Relaxed structures: P6/mmm ThIr5(11-21) on Immm Na2PtO2(011)

1 cell of ThIr5(11-21) on 3 of Na2PtO2(011), with [1-213] along [31-1]; the film is strained by +2.9% and +2.4% in the plane and −3.1% along its normal. The learned potential PET-MAD placed the film on the substrate, for up to three pairs of terminations. DFT then relaxed up to 6 Å on each side of the interface, with the rest of the substrate held and the rest of the film rigid, and the same atoms of each slab alone.

The interface (30 Ir, 30 Na, 30 O, 15 Pt and 6 Th atoms), relaxed in r2SCAN+rVV10:
111
Lattice="-4.7039 -5.1972 0 4.7039 -5.1972 0 0 0 46.08" pbc="T T F"
Na -3.136 -5.184 7.032
Na 0 -5.184 7.032
Na 3.136 -5.184 7.032
O -0.002 -8.884 7.653
O -1.57 -3.686 7.653
O 1.566 -3.686 7.653
Pt -1.571 -7.713 8.256
Pt 1.565 -7.713 8.256
Pt -0.003 -2.516 8.256
O -3.14 -6.527 8.842
O -0.004 -6.527 8.842
O 3.132 -6.527 8.842
Na -0.007 -10.159 9.604
Na -1.575 -4.961 9.604
Na 1.561 -4.961 9.604
Na -0.001 -7.19 11.028
Na -1.569 -1.993 11.028
Na 1.566 -1.993 11.028
O -1.568 -5.64 11.771
O 1.568 -5.64 11.771
O 0 -0.443 11.771
Pt -3.136 -4.449 12.35
Pt 0 -4.449 12.35
Pt 3.136 -4.449 12.35
O 0 -8.454 12.928
O -1.568 -3.257 12.928
O 1.568 -3.257 12.928
Na -1.568 -6.92 13.673
Na 1.568 -6.92 13.673
Na 0 -1.723 13.673
Na 0 -9.156 15.11
Na -1.568 -3.959 15.11
Na 1.568 -3.959 15.11
O -1.568 -7.622 15.854
O 1.568 -7.622 15.854
O 0 -2.425 15.854
Pt -3.136 -6.431 16.433
Pt 0 -6.43 16.433
Pt 3.136 -6.43 16.433
O -1.568 -5.239 17.011
O 1.568 -5.239 17.011
O 0 -0.042 17.011
Na -3.136 -3.705 17.756
Na 0 -3.705 17.756
Na 3.136 -3.705 17.756
Na -1.568 -5.941 19.193
Na 1.568 -5.941 19.193
Na 0 -0.744 19.193
O -3.136 -4.407 19.938
O 0 -4.407 19.938
O 3.136 -4.407 19.938
Pt 0 -8.412 20.516
Pt -1.568 -3.215 20.516
Pt 1.568 -3.215 20.516
O -1.567 -7.237 21.11
O 1.568 -7.218 21.072
O -0.001 -2.044 21.119
Na -3.144 -5.684 21.825
Na -0.002 -5.678 21.842
Na 3.147 -5.676 21.837
Na 1.57 -7.912 23.216
Na -1.588 -7.98 23.322
Na 0.028 -2.751 23.357
O -3.091 -6.348 23.981
O 0.014 -6.346 24.014
O 3.092 -6.347 23.999
Pt -1.564 -5.192 24.64
Pt 0.005 -0.009 24.601
Pt 1.573 -5.198 24.703
O -3.121 -4.018 25.086
O 3.148 -4.143 25.422
O -0.008 -4.011 25.43
Na 0.049 -7.792 25.711
Na -1.638 -2.344 25.87
Na 1.646 -2.103 26.204
Th -0.189 -4.721 27.704
Ir 3.093 -4.823 27.775
Ir 1.539 -6.99 28.106
Ir -3.61 -4.397 28.137
Ir -0.934 -7.519 28.287
Ir 0.003 -1.448 28.902
Ir 1.667 -3.374 29.513
Ir -2.359 -5.967 29.742
Ir -1.735 -3.317 29.678
Ir 2.587 -5.831 30.107
Th -0.01 -8.637 30.554
Ir -0.04 -4.967 31.011
Ir -2.317 -4.287 32.071
Ir 2.186 -4.199 32.095
Ir -1.665 -6.82 32.198
Th -0.017 -1.892 32.218
Ir 1.55 -6.781 32.292
Ir -0.056 -8.687 33.433
Ir -2.211 -2.929 34.275
Ir 2.109 -2.924 34.278
Ir -3.196 -5.467 34.373
Th -0.052 -5.508 34.391
Ir 3.078 -5.468 34.372
Ir -0.057 -2.153 35.616
Th -0.052 -9.092 36.393
Ir -2.178 -6.631 36.41
Ir 2.066 -6.637 36.408
Ir -1.703 -3.979 36.724
Ir 1.597 -3.982 36.721
Ir -0.054 -5.875 37.92
Th -0.046 -2.515 38.593
Ir -1.691 -7.934 38.679
Ir 1.592 -7.933 38.678
Ir 2.398 -5.451 38.667
Ir -2.495 -5.446 38.678
Ir -0.052 -9.874 39.266

The strained slab of P6/mmm ThIr5(11-21) alone (30 Ir and 6 Th atoms), relaxed in r2SCAN+rVV10:
36
Lattice="-4.7039 -5.1972 0 4.7039 -5.1972 0 0 0 25.6" pbc="T T F"
Ir 1.731 -7.026 7.114
Ir 3.281 -4.96 7.148
Th -0.029 -4.723 7.136
Ir -0.793 -7.61 7.246
Ir -3.582 -4.429 7.378
Ir 0.128 -1.524 8.292
Ir 1.894 -3.383 8.722
Ir -2.119 -6.018 8.855
Ir -1.715 -3.329 8.876
Ir 2.478 -5.936 9.333
Th 0.078 -8.486 9.712
Ir 0.054 -4.88 10.178
Ir -2.258 -4.226 11.309
Ir 2.301 -4.151 11.308
Ir -1.586 -6.745 11.407
Th 0.063 -1.827 11.427
Ir 1.606 -6.719 11.566
Ir 0.019 -8.626 12.655
Ir -2.136 -2.868 13.497
Ir 2.184 -2.862 13.5
Ir -3.121 -5.406 13.594
Th 0.023 -5.446 13.613
Ir 3.153 -5.407 13.593
Ir 0.018 -2.092 14.838
Th 0.023 -9.031 15.614
Ir -2.103 -6.57 15.632
Ir 2.14 -6.575 15.629
Ir -1.628 -3.918 15.945
Ir 1.672 -3.92 15.942
Ir 0.021 -5.814 17.141
Th 0.029 -2.454 17.815
Ir -1.616 -7.873 17.9
Ir 1.667 -7.872 17.899
Ir -2.42 -5.385 17.899
Ir 2.473 -5.39 17.889
Ir 0.024 -9.813 18.487

The interface (30 Ir, 30 Na, 30 O, 15 Pt and 6 Th atoms), relaxed in r2SCAN+rVV10:
111
Lattice="-4.7039 -5.1972 0 4.7039 -5.1972 0 0 0 44.8" pbc="T T F"
Na -3.136 -5.184 6.541
Na 0 -5.184 6.541
Na 3.136 -5.184 6.541
O -0.002 -8.884 7.162
O -1.57 -3.686 7.162
O 1.566 -3.686 7.162
Pt -1.571 -7.713 7.766
Pt 1.565 -7.713 7.766
Pt -0.003 -2.516 7.766
O -3.14 -6.527 8.352
O -0.004 -6.527 8.352
O 3.132 -6.527 8.352
Na -0.007 -10.159 9.113
Na -1.575 -4.961 9.113
Na 1.561 -4.961 9.113
Na -0.001 -7.19 10.537
Na -1.569 -1.993 10.537
Na 1.566 -1.993 10.537
O -1.568 -5.64 11.28
O 1.568 -5.64 11.28
O 0 -0.443 11.28
Pt -3.136 -4.449 11.859
Pt 0 -4.449 11.859
Pt 3.136 -4.449 11.859
O 0 -8.454 12.437
O -1.568 -3.257 12.437
O 1.568 -3.257 12.437
Na -1.568 -6.92 13.182
Na 1.568 -6.92 13.182
Na 0 -1.723 13.182
Na 0 -9.156 14.619
Na -1.568 -3.959 14.619
Na 1.568 -3.959 14.619
O -1.568 -7.622 15.364
O 1.568 -7.622 15.364
O 0 -2.425 15.364
Pt -3.136 -6.431 15.942
Pt 0 -6.43 15.942
Pt 3.136 -6.43 15.942
O -1.568 -5.239 16.52
O 1.568 -5.239 16.52
O 0 -0.042 16.52
Na -3.136 -3.705 17.265
Na 0 -3.705 17.265
Na 3.136 -3.705 17.265
Na -1.568 -5.941 18.702
Na 1.568 -5.941 18.702
Na 0 -0.744 18.702
O -3.136 -4.407 19.447
O 0 -4.407 19.447
O 3.136 -4.407 19.447
Pt 0 -8.412 20.025
Pt -1.568 -3.215 20.025
Pt 1.568 -3.215 20.025
O -1.571 -7.236 20.619
O 1.568 -7.231 20.601
O 0.003 -2.039 20.619
Na 0.001 -5.675 21.316
Na 3.135 -5.674 21.316
Na -3.135 -5.685 21.393
Na -1.627 -7.976 22.822
Na 1.567 -7.949 22.766
Na 0.055 -2.779 22.822
O -0.025 -6.289 23.439
O 3.158 -6.29 23.439
O -3.138 -6.376 23.606
Pt -1.569 -5.218 24.249
Pt 1.567 -5.196 24.178
Pt -0.004 -0.021 24.25
O 0.011 -4.088 24.924
O 3.121 -4.087 24.924
O -3.138 -4.154 25.088
Na -0.03 -7.659 25.161
Na -1.541 -2.462 25.161
Na 1.566 -2.333 25.629
Ir 1.566 -6.193 27.106
Ir -0.163 -4.163 27.211
Ir 3.295 -4.163 27.21
Th -3.138 -4.172 27.596
Ir -0.761 -6.791 27.688
Ir -0.811 -1.595 27.686
Ir 1.567 -2.709 28.639
Ir -0.718 -8.551 29.634
Ir -0.854 -3.351 29.634
Ir -1.82 -5.896 29.778
Ir 0.249 -0.7 29.777
Th 1.567 -5.661 29.869
Ir -3.139 -3.908 30.852
Ir -0.59 -4.674 31.848
Ir -0.005 -7.332 31.944
Ir 3.73 -4.679 31.851
Ir -1.574 -2.136 31.946
Th 1.569 -2.095 31.964
Ir 1.565 -5.521 33.191
Ir -0.974 -6.015 34.072
Th -3.135 -3.569 34.055
Ir -0.025 -3.493 34.08
Ir 3.153 -3.492 34.081
Ir -0.6 -0.812 34.075
Ir 1.561 -1.77 35.354
Ir -0.525 -7.56 36.145
Th 1.572 -4.997 36.147
Ir -1.045 -2.365 36.147
Ir 0.132 -10.213 36.498
Ir -1.703 -5.02 36.493
Ir 1.565 -8.093 37.715
Th -3.135 -6.779 38.296
Ir -0.037 -6.127 38.308
Ir 3.164 -6.126 38.308
Ir -0.972 -8.807 38.366
Ir -0.611 -3.611 38.363

The strained slab of P6/mmm ThIr5(11-21) alone (30 Ir and 6 Th atoms), relaxed in r2SCAN+rVV10:
36
Lattice="-4.7039 -5.1972 0 4.7039 -5.1972 0 0 0 25.6" pbc="T T F"
Ir 1.562 -6.433 7.068
Ir -0.755 -7.116 7.558
Ir -0.824 -1.919 7.558
Ir 0.21 -4.314 7.781
Ir 2.918 -4.316 7.78
Th -3.141 -4.035 7.854
Ir 1.563 -2.274 8.919
Ir -1.391 -5.595 9.525
Ir -0.187 -0.398 9.524
Ir -0.757 -8.267 9.849
Ir -0.821 -3.068 9.849
Th 1.563 -5.801 10.007
Ir -3.141 -4.029 10.944
Ir -0.008 -7.247 12.047
Ir -0.592 -4.59 11.951
Ir 3.727 -4.595 11.954
Ir -1.577 -2.051 12.049
Th 1.566 -2.011 12.067
Ir 1.563 -5.436 13.294
Ir -1.553 -8.605 14.184
Ir -0.976 -5.931 14.175
Th -3.137 -3.485 14.159
Ir -0.027 -3.408 14.183
Ir -0.603 -0.727 14.179
Ir -3.145 -6.882 15.457
Ir -0.528 -7.476 16.248
Th 1.57 -4.912 16.25
Ir -1.047 -2.281 16.25
Ir 0.129 -10.128 16.602
Ir -1.705 -4.936 16.596
Ir 1.562 -8.008 17.818
Th -3.138 -6.695 18.399
Ir -0.04 -6.043 18.411
Ir 3.162 -6.041 18.411
Ir -0.974 -8.723 18.469
Ir -0.613 -3.527 18.466
